Relaxed structures: ZnTe/In0.5Ga0.5As on InAs0.3125P0.6875(110)

Each layer is strained to the substrate's lattice, and an alloy is one quasirandom cell.

Bulk In0.5Ga0.5As, strained in its (110) plane (16 As, 8 Ga and 8 In atoms), relaxed in r2SCAN+rVV10:
32
Lattice="8.4117 0 0 0 11.896 0 0 0 8.2302" pbc="T T T"
As 6.308 4.35 0.923
As 2.209 10.417 0.926
As 2.098 4.472 1.034
In 4.243 5.981 0.995
In 8.371 5.991 0.988
As 6.204 10.312 1.031
Ga 4.241 11.821 0.991
In 8.379 11.832 0.995
As 4.208 1.269 3.082
In 2.144 2.911 3.128
In 6.274 2.902 3.121
As 8.3 7.559 3.083
In 2.136 8.958 3.119
Ga 6.271 8.957 3.124
As 0.005 1.382 3.193
As 4.314 7.444 3.189
As 2.212 4.591 5.146
As 6.307 10.419 5.148
As 6.2 4.47 5.246
Ga 4.242 5.999 5.184
In 8.376 5.995 5.18
As 2.101 10.523 5.243
Ga 4.236 11.835 5.175
Ga 8.378 11.85 5.183
As 8.305 1.497 7.099
As 4.21 7.555 7.103
As 4.309 1.385 7.198
In 2.137 2.918 7.166
Ga 6.27 2.913 7.161
As 0.005 7.671 7.199
Ga 2.141 8.984 7.163
Ga 6.279 8.97 7.17

A superlattice of the two layers (32 As, 16 Ga, 16 In, 32 Te and 32 Zn atoms), relaxed in r2SCAN:
128
Lattice="8.4117 0 0 0 11.896 0 0 0 33.9903" pbc="T T T"
Zn 4.221 6.087 0.95
Zn 4.224 0.091 0.967
Zn 8.389 0.093 0.962
Te 6.308 4.457 1.039
Zn 8.396 6.091 0.995
Te 2.106 10.426 1.083
Te 6.302 10.386 1.073
Te 2.103 4.532 1.154
Te 0.001 1.466 3.224
Te 4.208 1.472 3.224
Zn 6.312 3.009 3.245
Te 4.211 7.41 3.243
Zn 2.103 3.007 3.294
Te 8.408 7.414 3.278
Zn 2.105 8.944 3.263
Zn 6.308 8.944 3.275
Zn 0.002 0.039 5.427
Zn 4.206 0.043 5.431
Te 6.31 4.443 5.44
Zn 4.207 5.976 5.438
Te 2.106 10.402 5.441
Te 6.308 10.407 5.449
Te 2.104 4.444 5.478
Zn 0 5.977 5.463
Te 0.002 1.47 7.627
Te 4.209 1.468 7.639
Zn 6.31 3.001 7.632
Te 0.001 7.429 7.642
Te 4.21 7.424 7.626
Zn 2.108 8.957 7.632
Zn 6.309 8.962 7.643
Zn 2.107 2.999 7.663
Zn 0 0.028 9.818
Zn 4.209 0.031 9.839
Te 6.31 4.446 9.823
Te 2.105 4.45 9.843
Zn -0.001 5.98 9.825
Zn 4.209 5.981 9.816
Te 2.105 10.395 9.826
Te 6.31 10.392 9.845
Te 0.001 1.476 12.002
Te 4.21 1.475 12.037
Zn 2.106 3.003 12.031
Zn 6.311 3.008 12.021
Te 0.002 7.417 12.016
Te 4.209 7.42 12.005
Zn 2.106 8.952 12.019
Zn 6.312 8.952 12.046
Zn 4.208 0.029 14.231
Zn 8.411 0.022 14.179
Te 2.107 4.423 14.233
Te 6.308 4.427 14.227
Zn 0.002 5.964 14.196
Zn 4.207 5.956 14.173
Te 2.107 10.399 14.202
Te 6.307 10.393 14.244
Te -0.001 7.512 16.324
Te 4.209 7.456 16.326
Te 0 1.496 16.351
Te 4.212 1.422 16.476
Zn 2.126 3.036 16.481
Zn 6.29 3.029 16.465
Zn 2.132 9.042 16.465
Zn 6.282 9.042 16.528
As 6.309 4.338 18.483
As 2.101 4.388 18.473
As 2.205 10.383 18.471
In 8.389 5.882 18.635
As 6.204 10.313 18.597
In 4.226 5.872 18.678
Ga 4.216 11.75 18.687
In 8.398 11.759 18.679
In 2.142 2.917 20.632
As 8.303 7.564 20.629
As 4.203 1.281 20.689
In 6.271 2.905 20.674
In 2.134 8.958 20.673
Ga 6.269 8.964 20.672
As 0.004 1.401 20.789
As 4.308 7.453 20.768
As 2.21 4.586 22.669
In 8.375 5.993 22.732
As 6.307 10.405 22.711
As 6.198 4.467 22.806
Ga 4.24 5.996 22.757
As 2.098 10.511 22.808
Ga 4.235 11.822 22.758
Ga 8.376 11.844 22.762
As 8.303 1.49 24.674
In 2.132 2.915 24.696
Ga 6.268 2.909 24.721
As 4.207 7.545 24.678
Ga 2.136 8.974 24.728
Ga 6.279 8.957 24.729
As 4.305 1.382 24.763
As 0.003 7.655 24.762
As 6.306 4.341 26.715
As 2.208 10.408 26.719
As 2.095 4.458 26.806
In 4.238 5.969 26.801
In 8.369 5.98 26.787
As 6.204 10.307 26.81
Ga 4.239 11.812 26.777
In 8.38 11.825 26.802
As 4.206 1.252 28.863
In 2.146 2.9 28.903
In 6.274 2.883 28.903
As 8.298 7.549 28.885
In 2.133 8.946 28.909
Ga 6.268 8.946 28.892
As 0.008 1.367 29.005
As 4.313 7.434 28.994
As 2.209 4.602 30.909
As 6.309 10.403 30.911
As 6.208 4.476 31.009
Ga 4.244 6.003 31.007
In 8.378 5.993 30.993
As 2.1 10.504 31.043
Ga 4.237 11.825 30.958
Ga 8.378 11.841 31.005
Ga 6.302 8.867 32.848
As 4.304 1.411 32.931
As 8.306 1.452 32.949
In 2.117 2.865 32.853
Ga 6.284 2.864 32.853
Ga 2.115 8.88 32.885
As 4.21 7.501 32.966
As 0.002 7.576 33.073
